Relaxed surfaces of BiLaO2I2 (Pmma)

Miller indices refer to the conventional cell with roughly a = 5.8 Å, b = 5.8 Å, c = 9.1 Å. A slab's termination, or an adsorbate's site, needn't be the most stable one. Unless it was free, the lattice is the bulk crystal's, which may come from another functional.

A (001) slab (4 Bi, 8 I, 4 La and 8 O atoms), relaxed in r2SCAN+rVV10:
24
Lattice="5.7582 0 0 0 5.7741 0 0 0 31.007" pbc="T T F"
I 2.879 1.444 7.847
I 0 4.331 7.787
La 2.879 4.331 9.619
Bi 0 1.444 9.765
O 1.396 2.888 10.892
O 4.362 2.888 10.892
O 1.396 5.774 10.892
O 4.362 5.774 10.892
Bi 0 4.331 12.021
La 2.879 1.444 12.164
I 2.879 4.331 13.929
I 0 1.444 13.977
I 0 4.331 17.03
I 2.879 1.444 17.078
La 2.879 4.331 18.843
Bi 0 1.444 18.986
O 1.396 0.001 20.115
O 4.362 0.001 20.115
O 1.396 2.886 20.115
O 4.362 2.886 20.115
Bi 0 4.331 21.242
La 2.879 1.444 21.388
I 0 1.444 23.22
I 2.879 4.331 23.16

A (001) slab (6 Bi, 12 I, 6 La and 12 O atoms), relaxed in r2SCAN+rVV10 with the first 12 atoms held:
36
Lattice="5.7582 0 0 0 5.7741 0 0 0 40.1933" pbc="T T F"
I 2.879 1.444 17.049
I 0 4.331 17.006
La 2.879 4.331 18.83
Bi 0 1.444 18.942
O 1.412 0 20.097
O 4.346 0 20.097
O 1.412 2.887 20.097
O 4.346 2.887 20.097
Bi 0 4.331 21.251
La 2.879 1.444 21.363
I 2.879 4.331 23.144
I 0 1.444 23.187
I 2.879 1.444 7.847
I 0 4.331 7.787
La 2.879 4.331 9.619
Bi 0 1.444 9.765
O 1.396 2.888 10.892
O 4.362 2.888 10.892
O 1.396 5.774 10.892
O 4.362 5.774 10.892
Bi 0 4.331 12.021
La 2.879 1.444 12.164
I 2.879 4.331 13.929
I 0 1.444 13.977
I 0 4.331 26.216
I 2.879 1.444 26.264
La 2.879 4.331 28.029
Bi 0 1.444 28.173
O 1.396 0.001 29.302
O 4.362 0.001 29.302
O 1.396 2.886 29.302
O 4.362 2.886 29.302
Bi 0 4.331 30.429
La 2.879 1.444 30.575
I 2.879 4.331 32.346
I 0 1.444 32.406
